Relaxed point defects in SnSi9 (I-4m2)

Each is one defect in a periodic cell, named by the atoms that it adds and removes. Nearby atoms may have rearranged, and its site needn't be the most stable one. Unless it was free, the lattice is the bulk crystal's, which may come from another functional.

One interstitial Sn atom (Si81Sn10, charge +2), relaxed in r2SCAN+rVV10:
91
Lattice="11.7413 0 0 0 11.7413 0 5.8706 5.8706 13.9082" pbc="T T T"
Sn 3.925 3.912 0.047
Sn 7.811 3.922 0.045
Sn 11.738 4.198 0.001
Sn 3.925 7.825 0.032
Sn 7.814 7.832 0.033
Sn 11.741 7.812 0.021
Sn 0.004 11.41 0.001
Sn 3.932 11.741 0.049
Sn 7.817 11.744 0.049
Sn 11.749 1.929 1.629
Si 7.781 1.962 1.647
Si 3.921 5.876 1.648
Si 7.822 5.883 1.648
Si 3.921 9.772 1.648
Si 7.822 9.777 1.649
Si 3.963 1.955 1.653
Si 11.743 5.977 1.777
Si 11.741 9.638 1.79
Si 5.874 1.959 2.987
Si 9.635 1.953 3.044
Si 2 5.878 3.004
Si 5.872 5.869 2.973
Si 9.743 5.877 3.003
Si 2.003 9.775 3.008
Si 5.871 9.787 2.974
Si 9.74 9.776 3.008
Si 2.111 1.955 3.056
Si 1.978 3.929 4.339
Si 5.874 3.921 4.317
Si 9.76 3.924 4.335
Si 1.978 7.826 4.349
Si 5.873 7.828 4.312
Si 9.766 7.826 4.348
Si 1.981 11.729 4.339
Si 5.872 11.738 4.314
Si 9.758 11.732 4.337
Si 11.738 3.911 5.632
Si 11.739 11.753 5.626
Si 3.93 3.922 5.667
Si 7.813 3.924 5.67
Si 3.935 7.828 5.672
Si 7.811 7.828 5.671
Si 11.742 7.831 5.651
Si 3.932 11.733 5.668
Si 7.81 11.732 5.67
Si 3.92 5.873 7.001
Si 7.819 5.877 7.003
Si 11.74 5.864 6.967
Si 3.916 9.782 7
Si 7.82 9.78 7.002
Si 11.738 9.801 6.963
Si 3.914 13.699 6.985
Si 7.824 13.699 6.986
Si 11.74 13.701 6.962
Si 5.866 5.859 8.336
Si 9.791 5.862 8.31
Si 13.688 5.861 8.307
Si 5.864 9.806 8.332
Si 9.792 9.804 8.307
Si 13.685 9.806 8.305
Si 5.869 13.704 8.314
Si 9.792 13.705 8.298
Si 13.687 13.703 8.299
Si 5.858 7.835 9.638
Si 9.848 7.835 9.613
Si 13.625 7.835 9.606
Si 9.794 11.76 9.637
Si 13.673 11.759 9.64
Si 9.798 15.65 9.642
Si 13.679 15.649 9.641
Si 5.862 11.762 9.657
Si 5.866 15.645 9.661
Si 7.881 7.834 10.945
Si 15.588 7.84 10.944
Si 11.738 7.833 11.017
Si 7.836 11.776 10.961
Si 11.733 11.755 10.994
Si 15.631 11.78 10.964
Si 7.84 15.628 10.966
Si 15.636 15.631 10.966
Si 11.738 15.65 10.996
Si 7.874 5.842 12.282
Si 15.612 5.846 12.279
Si 11.745 5.863 12.312
Si 7.866 9.823 12.282
Si 11.737 9.801 12.312
Si 15.609 9.828 12.281
Si 7.842 13.7 12.33
Si 11.739 13.702 12.317
Si 15.635 13.706 12.331
Si 5.874 7.805 12.514

One interstitial Sn atom (Si81Sn10, charge -2), loosely relaxed in r2SCAN+rVV10:
91
Lattice="11.7413 0 0 0 11.7413 0 5.8706 5.8706 13.9082" pbc="T T T"
Sn 3.898 7.831 0.001
Sn 7.812 7.832 0.005
Sn 11.721 7.837 0.006
Sn 3.935 0.04 0.069
Sn 3.93 3.874 0.061
Sn 7.828 3.896 0.058
Sn 7.836 11.762 0.066
Si 1.461 1.964 0.758
Sn 10.406 1.975 0.849
Si 3.916 5.875 1.623
Si 7.812 5.882 1.635
Si 3.924 9.783 1.634
Si 7.822 9.776 1.642
Si 4.033 1.958 1.748
Si 7.685 1.961 1.745
Si 11.749 5.9 1.671
Si 11.755 9.767 1.678
Si 9.763 5.869 2.946
Si 2.037 1.954 2.974
Si 1.973 5.887 2.952
Si 5.86 5.875 2.963
Si 1.978 9.765 2.961
Si 5.868 9.778 2.971
Si 9.771 9.78 2.956
Si 5.859 1.956 3.117
Si 9.567 1.948 3.172
Si 1.959 3.922 4.273
Si 9.744 3.954 4.344
Si 1.971 7.823 4.316
Si 5.867 7.823 4.316
Si 9.779 7.821 4.303
Si 1.956 11.724 4.281
Si 5.859 3.951 4.36
Si 5.86 11.701 4.365
Si 9.749 11.688 4.357
Si 11.738 3.936 5.607
Si 11.741 7.825 5.631
Si 11.741 11.712 5.615
Si 3.882 3.937 5.654
Si 7.806 3.96 5.691
Si 3.914 7.826 5.664
Si 7.823 7.826 5.658
Si 3.884 11.713 5.657
Si 7.805 11.693 5.697
Si 3.895 13.699 6.947
Si 11.742 13.7 6.886
Si 3.896 5.879 7.003
Si 7.814 5.898 7.025
Si 11.744 5.879 6.969
Si 3.901 9.777 7.006
Si 7.816 9.758 7.03
Si 11.748 9.777 6.972
Si 7.821 13.701 6.959
Si 9.817 13.702 8.232
Si 13.661 13.701 8.248
Si 5.852 5.883 8.345
Si 9.798 5.88 8.322
Si 13.683 5.886 8.334
Si 5.855 9.766 8.35
Si 9.8 9.775 8.32
Si 13.686 9.774 8.333
Si 5.854 13.696 8.273
Si 5.854 11.759 9.625
Si 9.81 11.774 9.587
Si 13.664 11.77 9.606
Si 5.855 15.632 9.627
Si 9.81 15.621 9.594
Si 13.667 15.629 9.606
Si 5.852 7.823 9.701
Si 9.804 7.827 9.671
Si 13.699 7.828 9.695
Si 7.849 11.786 10.892
Si 15.608 11.771 10.922
Si 7.85 15.609 10.897
Si 15.61 15.629 10.928
Si 7.833 7.821 10.991
Si 11.744 7.828 11.028
Si 15.64 7.824 11.045
Si 11.728 11.747 10.97
Si 11.731 15.658 10.973
Si 7.936 5.803 12.22
Si 7.931 9.849 12.209
Si 15.642 5.807 12.293
Si 11.756 5.859 12.323
Si 11.748 9.807 12.317
Si 15.633 9.849 12.278
Si 7.817 13.698 12.275
Si 11.725 13.703 12.289
Si 15.629 13.7 12.275
Sn 5.984 10.002 13.794
Sn 5.989 17.417 13.811

One interstitial Sn atom (Si81Sn10, charge -4), loosely relaxed in r2SCAN+rVV10:
91
Lattice="11.7413 0 0 0 11.7413 0 5.8706 5.8706 13.9082" pbc="T T T"
Sn 3.838 3.93 0.013
Sn 11.694 3.943 0.016
Sn 3.83 11.699 0.005
Sn 11.688 11.697 0.01
Sn 7.775 3.992 0.079
Sn 7.76 11.673 0.082
Sn 10.749 7.824 0.329
Sn 2.064 7.793 0.423
Sn 5.174 7.815 0.492
Si 3.864 1.941 1.63
Si 11.699 1.948 1.621
Si 7.773 1.961 1.63
Si 3.825 5.894 1.618
Si 3.8 9.732 1.605
Si 11.648 5.863 1.681
Si 7.767 5.957 1.71
Si 7.751 9.71 1.72
Si 11.62 9.786 1.689
Si 1.908 1.954 2.967
Si 5.823 1.954 2.978
Si 9.734 1.957 2.967
Si 5.782 5.821 2.989
Si 9.71 5.789 3.023
Si 1.891 5.851 2.962
Si 1.875 9.797 2.952
Si 5.762 9.848 2.978
Si 9.691 9.871 3.03
Si 5.779 7.836 4.247
Si 1.91 3.903 4.329
Si 5.828 3.894 4.345
Si 1.915 7.827 4.26
Si 9.751 7.83 4.261
Si 1.905 11.746 4.326
Si 5.822 11.76 4.348
Si 9.731 3.874 4.362
Si 9.723 11.786 4.368
Si 7.758 7.832 5.526
Si 3.838 7.829 5.615
Si 11.722 7.825 5.588
Si 3.856 3.899 5.668
Si 7.772 3.885 5.68
Si 11.703 3.893 5.674
Si 3.855 11.76 5.67
Si 7.766 11.771 5.689
Si 11.697 11.767 5.671
Si 7.761 5.919 6.904
Si 11.716 5.895 6.948
Si 7.771 9.735 6.908
Si 11.721 9.761 6.947
Si 3.838 5.887 6.965
Si 3.844 9.772 6.97
Si 3.854 13.701 7.021
Si 7.765 13.703 7.042
Si 11.691 13.7 7.028
Si 5.82 5.912 8.249
Si 9.73 5.941 8.209
Si 9.739 9.713 8.217
Si 5.829 9.737 8.255
Si 9.731 13.698 8.345
Si 13.641 5.855 8.351
Si 13.646 9.809 8.352
Si 5.803 13.702 8.354
Si 13.644 13.706 8.368
Si 9.752 4.029 9.518
Si 9.753 11.627 9.525
Si 5.802 7.826 9.632
Si 9.733 7.825 9.636
Si 5.792 11.679 9.578
Si 5.785 15.719 9.579
Si 13.644 7.833 9.675
Si 13.647 11.77 9.725
Si 13.642 15.64 9.726
Si 7.79 11.653 10.811
Si 7.787 15.74 10.804
Si 7.761 7.829 10.974
Si 11.682 7.826 11.018
Si 15.599 7.831 11.026
Si 11.611 11.721 10.961
Si 15.658 11.765 10.997
Si 15.645 15.639 11.009
Si 11.61 15.676 10.958
Si 5.113 13.706 11.69
Si 8.269 13.697 11.806
Si 10.695 13.698 11.872
Si 7.765 5.851 12.266
Si 11.689 5.854 12.333
Si 15.573 5.851 12.33
Si 7.771 9.798 12.277
Si 11.698 9.801 12.339
Si 15.586 9.811 12.329
Sn 13.848 13.717 13.812

One interstitial Sn atom (Si81Sn10, charge +1, atomic moments summing to 0.3 μB), loosely relaxed in r2SCAN+rVV10:
91
Lattice="11.7413 0 0 0 11.7413 0 5.8706 5.8706 13.9082" pbc="T T T"
Sn 7.847 0.016 0.036
Sn 3.928 3.943 0.045
Sn 7.814 3.94 0.042
Sn 3.922 7.84 0.04
Sn 7.817 7.842 0.039
Sn 3.888 11.758 0.044
Sn 11.74 7.749 0.053
Sn 11.74 11.334 0.099
Sn 11.748 1.878 1.641
Si 3.954 1.975 1.649
Si 7.791 1.972 1.646
Si 11.747 5.823 1.692
Si 3.924 5.89 1.661
Si 7.825 5.89 1.656
Si 3.92 9.787 1.655
Si 7.832 9.79 1.651
Si 11.752 9.547 1.854
Si 5.874 1.965 2.977
Si 1.977 5.866 2.982
Si 5.876 5.882 2.983
Si 9.773 5.863 2.978
Si 2.015 9.759 3.035
Si 5.877 9.798 2.976
Si 9.74 9.757 3.031
Si 9.64 1.947 3.056
Si 2.11 1.952 3.064
Si 1.987 3.932 4.339
Si 5.875 3.925 4.317
Si 9.76 3.926 4.333
Si 5.876 7.837 4.322
Si 9.768 7.802 4.346
Si 1.991 11.729 4.346
Si 5.874 11.748 4.318
Si 9.753 11.726 4.345
Si 1.985 7.804 4.352
Si 11.741 3.92 5.625
Si 11.741 11.767 5.624
Si 3.934 3.928 5.673
Si 7.814 3.928 5.672
Si 3.935 7.825 5.68
Si 7.816 7.826 5.677
Si 11.745 7.835 5.653
Si 3.935 11.736 5.677
Si 7.809 11.735 5.679
Si 3.924 5.878 7.011
Si 7.816 5.88 7.012
Si 11.739 5.867 6.965
Si 3.918 9.785 7.009
Si 7.817 9.783 7.01
Si 11.738 9.817 6.954
Si 3.914 13.705 6.991
Si 7.822 13.706 6.991
Si 11.739 13.716 6.961
Si 5.865 5.867 8.349
Si 9.793 5.873 8.311
Si 13.683 5.87 8.307
Si 9.797 9.83 8.305
Si 13.676 9.832 8.302
Si 5.868 13.709 8.321
Si 9.793 13.72 8.302
Si 13.684 13.719 8.303
Si 5.864 9.818 8.351
Si 9.861 7.856 9.596
Si 13.593 7.856 9.584
Si 9.794 11.782 9.647
Si 13.675 11.782 9.648
Si 5.851 7.833 9.658
Si 5.865 11.777 9.676
Si 5.865 15.654 9.66
Si 9.793 15.664 9.651
Si 13.678 15.664 9.651
Si 7.929 7.912 10.94
Si 15.519 7.903 10.928
Si 11.731 7.848 11.022
Si 7.844 11.814 10.98
Si 11.734 11.771 11.002
Si 15.627 11.812 10.981
Si 7.827 15.646 10.969
Si 15.643 15.647 10.967
Si 11.734 15.668 11.006
Si 7.819 5.872 12.243
Si 15.657 5.876 12.24
Si 11.734 5.879 12.327
Si 5.866 7.419 12.257
Si 11.738 9.814 12.32
Si 7.891 9.866 12.275
Si 15.588 9.855 12.269
Si 7.832 13.733 12.346
Si 11.738 13.718 12.328
Si 15.645 13.734 12.347
Sn 5.871 9.874 13.817

One interstitial Sn atom (Si81Sn10, charge -1, atomic moments summing to 0.3 μB), loosely relaxed in r2SCAN+rVV10:
91
Lattice="11.7413 0 0 0 11.7413 0 5.8706 5.8706 13.9082" pbc="T T T"
Sn 3.905 7.826 0
Sn 7.813 7.828 0.007
Sn 11.723 7.835 0.006
Sn 3.948 0.025 0.06
Sn 3.94 3.879 0.055
Sn 7.824 3.897 0.063
Sn 7.825 11.755 0.067
Si 1.436 1.972 0.735
Sn 10.407 1.973 0.823
Si 3.917 5.875 1.624
Si 7.808 5.881 1.637
Si 3.924 9.774 1.632
Si 7.814 9.769 1.643
Si 4.009 1.953 1.735
Si 7.677 1.957 1.748
Si 11.745 5.901 1.674
Si 11.75 9.761 1.684
Si 2.023 1.955 2.972
Si 1.973 5.887 2.953
Si 5.859 5.872 2.965
Si 9.76 5.869 2.95
Si 1.978 9.765 2.962
Si 5.865 9.773 2.974
Si 9.766 9.778 2.959
Si 5.843 1.948 3.111
Si 9.568 1.946 3.166
Si 1.954 3.925 4.273
Si 9.746 3.953 4.343
Si 1.97 7.824 4.314
Si 5.866 7.821 4.316
Si 9.779 7.822 4.304
Si 1.95 11.725 4.281
Si 5.857 3.946 4.353
Si 5.857 11.698 4.362
Si 9.748 11.689 4.355
Si 3.882 3.933 5.649
Si 11.738 3.936 5.609
Si 11.743 7.826 5.632
Si 11.738 11.716 5.618
Si 7.806 3.954 5.684
Si 3.913 7.826 5.662
Si 7.822 7.825 5.656
Si 3.884 11.718 5.653
Si 7.803 11.698 5.693
Si 11.742 13.701 6.895
Si 3.896 5.876 7
Si 7.814 5.893 7.019
Si 11.744 5.878 6.971
Si 3.898 9.776 7.003
Si 7.815 9.758 7.025
Si 11.746 9.776 6.977
Si 3.897 13.699 6.952
Si 7.823 13.7 6.961
Si 9.817 13.702 8.239
Si 5.853 5.882 8.343
Si 9.795 5.878 8.319
Si 13.686 5.884 8.333
Si 5.854 9.77 8.346
Si 9.797 9.776 8.321
Si 13.687 9.772 8.336
Si 5.858 13.699 8.279
Si 13.666 13.702 8.258
Si 5.861 11.761 9.627
Si 9.815 11.774 9.59
Si 13.671 11.768 9.61
Si 5.858 15.639 9.634
Si 9.811 15.627 9.598
Si 13.672 15.634 9.613
Si 5.852 7.826 9.696
Si 9.804 7.827 9.667
Si 13.7 7.828 9.691
Si 7.858 11.793 10.896
Si 15.62 11.778 10.928
Si 7.855 15.615 10.908
Si 15.617 15.632 10.94
Si 7.836 7.827 10.992
Si 11.746 7.83 11.026
Si 15.645 7.829 11.048
Si 11.735 11.75 10.973
Si 11.735 15.654 10.976
Si 7.943 5.811 12.228
Si 7.944 9.853 12.21
Si 15.637 5.815 12.305
Si 11.76 5.859 12.318
Si 11.756 9.804 12.318
Si 15.629 9.851 12.287
Si 7.822 13.701 12.282
Si 11.73 13.702 12.294
Si 15.632 13.701 12.284
Sn 5.983 10.028 13.773
Sn 5.987 17.392 13.799

One interstitial Sn atom (Si81Sn10, charge -3, atomic moments summing to 0.4 μB), loosely relaxed in r2SCAN+rVV10:
91
Lattice="11.7413 0 0 0 11.7413 0 5.8706 5.8706 13.9082" pbc="T T T"
Sn 3.845 3.931 0.011
Sn 11.688 3.943 0.017
Sn 3.839 11.711 0.003
Sn 11.683 11.708 0.008
Sn 7.775 3.987 0.077
Sn 7.766 11.675 0.076
Sn 10.782 7.823 0.335
Sn 2.086 7.794 0.442
Sn 5.171 7.821 0.51
Si 3.861 1.948 1.628
Si 7.772 1.959 1.627
Si 11.695 1.953 1.623
Si 3.839 5.876 1.646
Si 3.83 9.764 1.634
Si 11.623 5.848 1.701
Si 7.771 5.956 1.705
Si 7.764 9.708 1.71
Si 11.613 9.805 1.698
Si 1.875 9.793 2.945
Si 1.904 1.954 2.961
Si 5.822 1.954 2.971
Si 9.729 1.955 2.964
Si 5.797 5.817 2.99
Si 9.693 5.784 3.035
Si 1.878 5.854 2.957
Si 5.786 9.841 2.981
Si 9.691 9.871 3.03
Si 5.779 7.83 4.249
Si 1.901 3.901 4.321
Si 5.821 3.886 4.345
Si 1.913 7.825 4.257
Si 9.749 7.828 4.261
Si 1.901 11.745 4.312
Si 5.818 11.761 4.343
Si 9.724 3.866 4.366
Si 9.721 11.785 4.365
Si 7.759 7.832 5.531
Si 3.839 7.826 5.616
Si 11.721 7.825 5.588
Si 3.85 3.9 5.665
Si 7.767 3.883 5.681
Si 11.699 3.893 5.672
Si 3.85 11.753 5.663
Si 7.764 11.768 5.684
Si 11.697 11.763 5.668
Si 7.762 5.919 6.903
Si 11.718 5.895 6.945
Si 7.765 9.738 6.909
Si 11.72 9.762 6.946
Si 3.84 5.885 6.967
Si 3.841 9.771 6.97
Si 3.849 13.7 7.012
Si 7.758 13.7 7.037
Si 11.693 13.701 7.022
Si 9.732 5.943 8.207
Si 9.735 9.716 8.215
Si 5.824 5.909 8.251
Si 13.642 5.856 8.349
Si 5.825 9.741 8.257
Si 5.797 13.7 8.35
Si 9.731 13.698 8.337
Si 13.643 9.809 8.351
Si 13.644 13.704 8.364
Si 9.751 4.028 9.516
Si 9.748 11.63 9.527
Si 5.802 7.826 9.634
Si 9.73 7.827 9.637
Si 5.785 11.682 9.585
Si 5.781 15.711 9.584
Si 13.644 7.833 9.673
Si 13.644 11.77 9.722
Si 13.643 15.637 9.722
Si 7.786 11.658 10.815
Si 7.787 15.741 10.807
Si 7.759 7.831 10.979
Si 11.681 7.828 11.014
Si 15.598 7.83 11.023
Si 11.61 11.724 10.956
Si 15.647 11.763 11
Si 15.64 15.637 11.01
Si 11.611 15.675 10.951
Si 5.107 13.704 11.687
Si 8.285 13.703 11.808
Si 10.705 13.702 11.879
Si 7.765 5.852 12.269
Si 11.693 5.854 12.326
Si 15.574 5.851 12.324
Si 7.768 9.804 12.28
Si 11.7 9.802 12.332
Si 15.583 9.808 12.326
Sn 13.87 13.709 13.814

One interstitial Si atom (Si82Sn9, charge -2), loosely relaxed in r2SCAN+rVV10:
91
Lattice="11.7413 0 0 0 11.7413 0 5.8706 5.8706 13.9082" pbc="T T T"
Sn 0.016 7.805 0.005
Sn 7.85 11.741 0.018
Si 11.915 1.975 1.514
Si 3.923 1.992 1.609
Si 7.816 1.959 1.624
Si 11.734 5.828 1.612
Si 3.924 5.875 1.585
Si 7.839 5.889 1.623
Si 3.937 9.796 1.597
Si 7.845 9.788 1.626
Si 11.766 9.779 1.611
Si 10.007 3.069 2.1
Si 2.004 1.943 2.937
Si 5.879 1.969 2.92
Si 1.965 5.87 2.903
Si 5.87 5.894 2.917
Si 1.982 9.778 2.923
Si 5.884 9.801 2.937
Si 9.813 9.764 2.922
Si 9.785 5.925 2.952
Si 8.771 1.727 3.775
Si 1.98 3.916 4.248
Si 5.873 3.933 4.247
Si 9.798 3.971 4.264
Si 1.97 7.819 4.262
Si 5.884 7.843 4.268
Si 9.779 7.865 4.267
Si 1.985 11.727 4.271
Si 5.916 11.751 4.28
Si 9.82 11.571 4.372
Si 3.93 3.925 5.59
Si 7.835 3.912 5.577
Si 11.762 3.896 5.569
Si 3.924 7.834 5.607
Si 7.83 7.846 5.621
Si 11.744 7.832 5.593
Si 3.941 11.732 5.598
Si 11.792 11.715 5.629
Si 7.836 11.671 5.674
Si 3.916 5.875 6.943
Si 7.807 5.89 6.934
Si 11.737 5.858 6.911
Si 3.927 13.706 6.928
Si 7.845 13.69 6.906
Si 11.755 13.703 6.913
Si 3.92 9.786 6.956
Si 7.793 9.75 7.007
Si 11.774 9.77 6.961
Si 9.795 13.728 8.23
Si 5.871 5.891 8.288
Si 9.778 5.884 8.253
Si 13.689 5.877 8.268
Si 5.849 9.771 8.326
Si 9.796 9.785 8.279
Si 13.715 9.782 8.305
Si 5.888 13.712 8.26
Si 13.708 13.707 8.264
Si 9.8 7.822 9.608
Si 13.706 7.82 9.632
Si 5.868 11.762 9.609
Si 9.804 11.786 9.559
Si 13.711 11.76 9.617
Si 5.869 15.666 9.613
Si 9.799 15.67 9.595
Si 13.706 15.663 9.613
Si 5.851 7.821 9.652
Si 7.843 7.83 10.946
Si 7.86 11.791 10.895
Si 11.732 11.777 10.923
Si 7.84 15.661 10.936
Si 11.744 7.844 10.957
Si 15.644 7.833 10.988
Si 15.661 11.741 10.965
Si 11.749 15.685 10.959
Si 15.66 15.659 10.971
Si 7.912 9.839 12.18
Si 11.753 9.83 12.223
Si 7.855 5.867 12.265
Si 11.762 5.901 12.296
Si 15.664 5.873 12.296
Si 15.672 9.798 12.293
Si 7.832 13.712 12.267
Si 11.754 13.721 12.267
Si 15.666 13.698 12.289
Sn 5.991 9.813 13.8
Sn 9.794 5.903 13.906
Sn 9.812 9.795 13.866
Sn 13.681 9.804 13.891
Sn 9.793 13.709 13.884
Sn 13.705 13.705 13.905
Sn 5.899 17.595 13.887

One interstitial Si atom (Si82Sn9, charge +1, atomic moments summing to 0.3 μB), relaxed in r2SCAN+rVV10:
91
Lattice="11.7413 0 0 0 11.7413 0 5.8706 5.8706 13.9082" pbc="T T T"
Sn 0.079 0.065 0.006
Sn 7.766 0.055 0.007
Sn 0.005 3.904 0.001
Sn 3.917 3.903 0.007
Sn 0.067 7.751 0.005
Sn 3.918 7.811 0.014
Sn 7.769 7.758 0.007
Si 9.837 9.817 0.002
Sn 3.919 11.731 0.012
Si 3.916 1.95 1.621
Si 3.919 5.851 1.626
Si 3.921 9.771 1.62
Si 7.809 9.773 1.637
Si 7.824 1.976 1.652
Si 11.748 1.977 1.66
Si 7.826 5.832 1.653
Si 11.749 5.832 1.66
Si 11.763 9.774 1.657
Si 1.975 1.949 2.956
Si 5.858 1.947 2.953
Si 9.783 1.94 2.956
Si 1.975 5.85 2.958
Si 5.863 5.851 2.957
Si 9.784 5.857 2.96
Si 2.005 9.769 2.971
Si 5.833 9.763 2.975
Si 9.782 9.767 2.966
Si 1.968 3.9 4.302
Si 5.865 3.898 4.3
Si 9.784 3.898 4.295
Si 1.965 7.805 4.293
Si 5.86 7.803 4.297
Si 9.779 7.805 4.303
Si 1.967 11.734 4.292
Si 5.861 11.731 4.289
Si 9.78 11.731 4.295
Si 3.916 3.902 5.647
Si 7.825 3.899 5.629
Si 11.744 3.899 5.626
Si 3.914 7.808 5.638
Si 7.816 7.808 5.625
Si 11.746 7.811 5.617
Si 3.915 11.734 5.633
Si 7.818 11.731 5.618
Si 11.744 11.728 5.613
Si 7.825 9.773 6.945
Si 11.74 9.771 6.941
Si 3.911 5.859 6.979
Si 7.821 5.856 6.966
Si 11.74 5.858 6.96
Si 3.913 9.773 6.96
Si 3.914 13.685 6.975
Si 7.825 13.683 6.961
Si 11.739 13.68 6.956
Si 5.869 5.864 8.309
Si 9.781 5.864 8.295
Si 13.693 5.866 8.304
Si 5.875 9.775 8.287
Si 9.783 9.776 8.273
Si 13.689 9.775 8.282
Si 5.873 13.678 8.303
Si 9.782 13.685 8.293
Si 13.691 13.676 8.295
Si 5.873 7.828 9.63
Si 9.78 7.829 9.619
Si 13.686 7.827 9.626
Si 5.87 11.721 9.632
Si 9.779 11.724 9.621
Si 13.684 11.721 9.624
Si 5.87 15.64 9.626
Si 9.78 15.645 9.626
Si 13.686 15.639 9.617
Si 15.649 7.866 10.948
Si 15.644 11.692 10.946
Si 7.831 7.833 10.965
Si 11.732 7.835 10.962
Si 7.827 11.718 10.968
Si 11.732 11.722 10.963
Si 7.821 15.642 10.964
Si 11.739 15.644 10.961
Si 15.648 15.643 10.956
Si 7.862 5.865 12.261
Si 11.718 5.868 12.26
Si 15.659 5.884 12.264
Si 7.834 9.775 12.3
Si 11.734 9.779 12.295
Si 15.655 9.78 12.301
Si 7.858 13.684 12.269
Si 11.716 13.685 12.267
Si 15.655 13.668 12.282
Sn 13.695 9.776 13.906

One interstitial Si atom (Si82Sn9, charge -1, atomic moments summing to 0.3 μB), loosely relaxed in r2SCAN+rVV10:
91
Lattice="11.7413 0 0 0 11.7413 0 5.8706 5.8706 13.9082" pbc="T T T"
Sn 7.86 11.744 0.014
Si 11.865 1.976 1.535
Si 3.912 1.971 1.605
Si 7.773 1.997 1.579
Si 11.755 5.845 1.593
Si 3.925 5.879 1.583
Si 7.834 5.881 1.609
Si 3.933 9.795 1.601
Si 7.841 9.792 1.623
Si 11.76 9.778 1.609
Si 9.933 3.111 2.064
Si 1.986 1.952 2.933
Si 5.867 1.962 2.931
Si 1.971 5.878 2.907
Si 5.871 5.893 2.913
Si 9.798 5.912 2.918
Si 1.977 9.784 2.923
Si 5.882 9.797 2.936
Si 9.805 9.779 2.923
Si 8.724 1.795 3.795
Si 1.986 3.919 4.248
Si 5.873 3.932 4.246
Si 9.804 3.994 4.297
Si 1.973 7.826 4.262
Si 5.885 7.839 4.268
Si 9.793 7.859 4.262
Si 1.986 11.736 4.269
Si 5.903 11.744 4.285
Si 9.807 11.603 4.373
Si 3.931 3.924 5.594
Si 7.823 3.895 5.585
Si 11.781 3.897 5.584
Si 3.927 7.832 5.607
Si 7.837 7.825 5.612
Si 11.751 7.829 5.594
Si 3.935 11.732 5.609
Si 11.789 11.723 5.624
Si 7.826 11.656 5.681
Si 3.922 5.874 6.942
Si 7.811 5.871 6.935
Si 11.746 5.863 6.922
Si 3.93 13.704 6.932
Si 7.84 13.681 6.919
Si 11.765 13.698 6.926
Si 7.801 9.727 7.006
Si 3.921 9.781 6.959
Si 11.766 9.77 6.956
Si 9.799 13.727 8.238
Si 5.872 5.888 8.29
Si 9.783 5.874 8.252
Si 13.702 5.873 8.275
Si 5.856 9.766 8.325
Si 9.798 9.779 8.283
Si 13.712 9.782 8.301
Si 5.887 13.705 8.272
Si 13.718 13.703 8.276
Si 9.806 7.813 9.605
Si 13.71 7.822 9.63
Si 5.877 11.754 9.615
Si 9.805 11.78 9.561
Si 13.717 11.751 9.621
Si 5.877 15.664 9.613
Si 9.798 15.669 9.603
Si 13.71 15.66 9.619
Si 5.858 7.819 9.653
Si 7.85 7.83 10.942
Si 7.866 11.787 10.904
Si 11.736 11.776 10.922
Si 7.839 15.672 10.945
Si 11.749 7.831 10.956
Si 15.65 7.825 10.986
Si 15.669 11.742 10.967
Si 11.751 15.678 10.961
Si 15.666 15.655 10.965
Si 7.926 9.831 12.185
Si 11.74 9.82 12.213
Si 7.847 5.88 12.275
Si 11.767 5.891 12.299
Si 15.666 5.866 12.292
Si 15.693 9.791 12.289
Si 7.841 13.716 12.262
Si 11.755 13.715 12.268
Si 15.667 13.7 12.287
Sn 6.011 9.805 13.803
Sn 13.682 9.83 13.846
Sn 9.797 5.889 13.9
Sn 9.822 9.788 13.878
Sn 5.893 13.691 13.897
Sn 9.797 13.713 13.882
Sn 13.707 13.713 13.9
Sn 5.888 17.597 13.892
